Relaxed structures: Pm-3n Nb3Te(110) on Fm-3m Cu(110)

1 cell of Nb3Te(110) on 4 of Cu(110), with [001] along [1-10]; the film is strained by −3.9% and −3.9% in the plane and +3.2% along its normal. The learned potential PET-MAD placed the film on the substrate, for up to three pairs of terminations. DFT then relaxed up to 6 Å on each side of the interface, with the rest of the substrate held and the rest of the film rigid, and the same atoms of each slab alone.

The interface (40 Cu, 24 Nb and 8 Te atoms), relaxed in r2SCAN+rVV10:
72
Lattice="5.0479 0 0 0 7.1388 0 0 0 40.32" pbc="T T F"
Cu 1.266 1.783 6.724
Cu 3.789 1.783 6.724
Cu 1.266 5.352 6.724
Cu 3.789 5.352 6.724
Cu 0.004 3.568 7.859
Cu 2.528 3.568 7.859
Cu 0.004 7.137 7.859
Cu 2.528 7.137 7.859
Cu 1.267 1.785 9.156
Cu 3.791 1.785 9.156
Cu 1.267 5.354 9.156
Cu 3.791 5.354 9.156
Cu 0.001 0 10.391
Cu 2.525 0 10.391
Cu 0.001 3.569 10.391
Cu 2.525 3.569 10.391
Cu 1.262 1.785 11.63
Cu 3.786 1.785 11.63
Cu 1.262 5.354 11.63
Cu 3.786 5.354 11.63
Cu 2.52 -0.001 12.894
Cu 5.044 0.001 12.894
Cu 2.521 3.564 12.891
Cu 5.045 3.575 12.891
Cu 1.252 1.771 14.167
Cu 3.782 1.771 14.168
Cu 1.258 5.368 14.168
Cu 3.776 5.368 14.167
Cu 2.516 0.01 15.426
Cu 2.511 3.567 15.381
Cu 5.035 3.572 15.381
Cu 5.04 7.129 15.426
Cu 1.235 1.907 16.663
Cu 3.781 1.902 16.668
Cu 1.256 5.237 16.668
Cu 3.759 5.232 16.663
Cu 2.494 0.238 17.866
Cu 5.018 6.901 17.866
Cu 5.038 1.93 18.716
Cu 2.514 5.209 18.716
Nb 2.513 2.565 19.197
Nb 5.036 4.574 19.197
Nb 1.244 0 20.345
Nb 3.768 0 20.345
Nb 5.031 2.726 21.183
Nb 2.507 4.413 21.183
Te 2.507 1.793 22.168
Te 5.03 5.346 22.168
Nb 5.03 0.908 23.152
Nb 2.506 6.231 23.152
Nb 1.244 3.569 24.121
Nb 3.768 3.569 24.121
Nb 2.507 0.901 25.046
Nb 5.029 6.237 25.044
Te 5.032 1.784 26.023
Te 2.505 5.354 26.022
Nb 2.507 2.67 27
Nb 5.03 4.469 27
Nb 3.768 0 27.941
Nb 1.243 7.138 27.938
Nb 5.03 2.666 28.874
Nb 2.506 4.473 28.876
Te 2.505 1.777 29.826
Te 5.031 5.364 29.828
Nb 5.029 0.88 30.849
Nb 2.506 6.263 30.848
Nb 1.244 3.569 31.678
Nb 3.767 3.57 31.676
Nb 2.501 0.973 32.647
Nb 5.03 6.171 32.648
Te 5.026 1.844 33.7
Te 2.504 5.296 33.695

The strained slab of Pm-3n Nb3Te(110) alone (24 Nb and 8 Te atoms), relaxed in r2SCAN+rVV10:
32
Lattice="5.0479 0 0 0 7.1388 0 0 0 28" pbc="T T F"
Nb 2.503 2.506 6.886
Nb 5.027 4.632 6.885
Nb 3.765 0 7.784
Nb 1.241 7.137 7.784
Nb 5.028 2.7 8.462
Nb 2.504 4.437 8.462
Te 2.503 1.806 9.638
Te 5.027 5.331 9.638
Nb 5.027 0.916 10.54
Nb 2.503 6.221 10.54
Nb 1.241 3.568 11.531
Nb 3.765 3.568 11.531
Nb 2.504 0.901 12.466
Nb 5.026 6.236 12.465
Te 5.029 1.783 13.444
Te 2.502 5.353 13.443
Nb 2.504 2.669 14.421
Nb 5.027 4.468 14.421
Nb 1.24 7.137 15.359
Nb 3.765 7.137 15.362
Nb 5.027 2.665 16.295
Nb 2.503 4.472 16.297
Te 2.502 1.776 17.247
Te 5.028 5.363 17.248
Nb 5.026 0.879 18.269
Nb 2.503 6.262 18.269
Nb 1.242 3.568 19.099
Nb 3.764 3.569 19.097
Nb 2.498 0.972 20.068
Nb 5.027 6.17 20.068
Te 5.023 1.843 21.12
Te 2.501 5.295 21.116
